Relaxed structures from a DFT study of gaseous ZrCl3(NEtMe); name: trichloro(ethylmethylamido)zirconium

They can include metastable forms and fragments. An ion may have rearranged or come apart. Learned potentials proposed many of the starting structures.

The neutral form of ZrCl3(NEtMe) (3 C, 3 Cl, 8 H, 1 N and 1 Zr atoms, singlet), relaxed in ωB97X-D3(BJ):
16
pbc="F F F"
Zr 1.455 0.294 -1.523
Cl 3.584 0.18 -0.525
Cl 0.831 2.538 -1.872
Cl 1.336 -0.981 -3.479
C -1.121 1.072 1.224
C 0.182 0.329 0.948
N 0.161 -0.487 -0.268
C -0.715 -1.642 -0.261
H -1.383 1.715 0.369
H -1.019 1.706 2.118
H -1.951 0.372 1.402
H 1.001 1.076 0.852
H 0.477 -0.302 1.807
H -0.482 -2.305 0.592
H -1.777 -1.35 -0.193
H -0.58 -2.214 -1.19

The cation of ZrCl3(NEtMe) (3 C, 3 Cl, 8 H, 1 N and 1 Zr atoms, charge +1, doublet), relaxed in ωB97X-D3(BJ):
16
pbc="F F F"
Zr 0.306 -1.948 0.284
Cl -0.548 -2.279 2.379
Cl -0.934 -2.837 -1.42
Cl 2.461 -2.692 0.182
C -1.854 0.422 0.339
C -0.613 1.059 -0.267
N 0.56 0.218 -0.157
C 1.833 0.857 -0.385
H -2.09 -0.552 -0.128
H -1.759 0.301 1.428
H -2.73 1.059 0.153
H -0.745 1.249 -1.353
H -0.386 2.044 0.179
H 2.583 0.133 -0.73
H 2.179 1.267 0.585
H 1.737 1.698 -1.09

The anion of ZrCl3(NEtMe) (3 C, 3 Cl, 8 H, 1 N and 1 Zr atoms, charge -1, doublet), relaxed in ωB97X-D3(BJ):
16
pbc="F F F"
Zr 0.28 -1.457 -1.275
Cl -1.38 -3.165 -0.648
Cl 2.386 -2.66 -0.935
Cl 0.713 -0.287 -3.398
C 1.434 0.468 1.438
C 0.054 0.902 0.958
N -0.395 0.105 -0.152
C -1.692 0.486 -0.663
H 1.769 1.086 2.288
H 1.425 -0.587 1.754
H 2.175 0.558 0.627
H -0.667 0.835 1.803
H 0.086 1.978 0.675
H -1.976 -0.161 -1.52
H -1.712 1.529 -1.042
H -2.499 0.37 0.091
